Relaxed structures: Fd-3m YNi2(111) on R-3 CaPdF6(01-12)

4 cells of YNi2(111) on 3 of CaPdF6(01-12), with [10-1] along [2-1-10]; the film is strained by +0.7% and −1.6% in the plane and +0.5% along its normal. The learned potential PET-MAD placed the film on the substrate, for up to three pairs of terminations. DFT then relaxed up to 6 Å on each side of the interface, with the rest of the substrate held and the rest of the film rigid, and the same atoms of each slab alone.

The strained slab of Fd-3m YNi2(111) alone (48 Ni and 24 Y atoms), relaxed in r2SCAN+rVV10:
72
Lattice="5.058 0 0 0 17.1128 0 0 0 25.6" pbc="T T F"
Y 2.613 4.045 7.063
Y 0.081 8.322 7.065
Y 2.61 12.598 7.062
Y 0.083 16.879 7.065
Ni 1.357 1.903 8.591
Ni 3.869 1.902 8.59
Ni 0.083 4.054 8.584
Ni 1.339 6.184 8.585
Ni 3.884 6.183 8.586
Ni 2.611 8.336 8.587
Ni 1.357 10.46 8.591
Ni 3.868 10.459 8.591
Ni 0.083 12.61 8.583
Ni 1.339 14.74 8.585
Ni 3.883 14.739 8.585
Ni 2.611 16.892 8.587
Y 2.61 4.06 10.098
Y 0.082 8.326 10.101
Y 2.611 12.617 10.097
Y 0.082 16.882 10.101
Ni 0.082 2.622 10.6
Ni 2.611 6.898 10.595
Ni 0.082 11.178 10.6
Ni 2.61 15.454 10.595
Y 2.611 1.185 11.133
Y 0.082 5.458 11.14
Y 2.612 9.742 11.133
Y 0.082 14.014 11.14
Ni 0.081 1.183 12.667
Ni 1.344 3.32 12.663
Ni 3.878 3.324 12.663
Ni 2.61 5.461 12.667
Ni 1.349 7.602 12.663
Ni 3.873 7.598 12.663
Ni 0.081 9.739 12.667
Ni 1.344 11.877 12.663
Ni 3.878 11.88 12.663
Ni 2.61 14.017 12.667
Ni 1.349 16.158 12.663
Ni 3.873 16.155 12.663
Y 2.611 1.185 14.214
Y 0.082 5.463 14.214
Y 2.611 9.741 14.214
Y 0.082 14.019 14.214
Ni 2.611 4.027 14.683
Ni 0.082 8.306 14.683
Ni 2.611 12.584 14.683
Ni 0.082 16.862 14.683
Y 0.083 2.59 15.271
Y 2.612 6.868 15.271
Y 0.083 11.146 15.271
Y 2.612 15.424 15.271
Ni 1.33 0.443 16.725
Ni 3.895 0.443 16.722
Ni 2.611 2.61 16.721
Ni 1.366 4.721 16.722
Ni 3.859 4.721 16.725
Ni 0.082 6.888 16.721
Ni 1.33 8.999 16.725
Ni 3.895 8.999 16.722
Ni 2.611 11.167 16.721
Ni 1.366 13.277 16.722
Ni 3.859 13.278 16.725
Ni 0.082 15.445 16.721
Y 0.088 2.583 18.476
Y 2.618 6.861 18.476
Y 0.088 11.139 18.476
Y 2.618 15.417 18.476
Ni 2.622 1.161 18.556
Ni 0.093 5.439 18.556
Ni 2.622 9.717 18.556
Ni 0.093 13.996 18.556
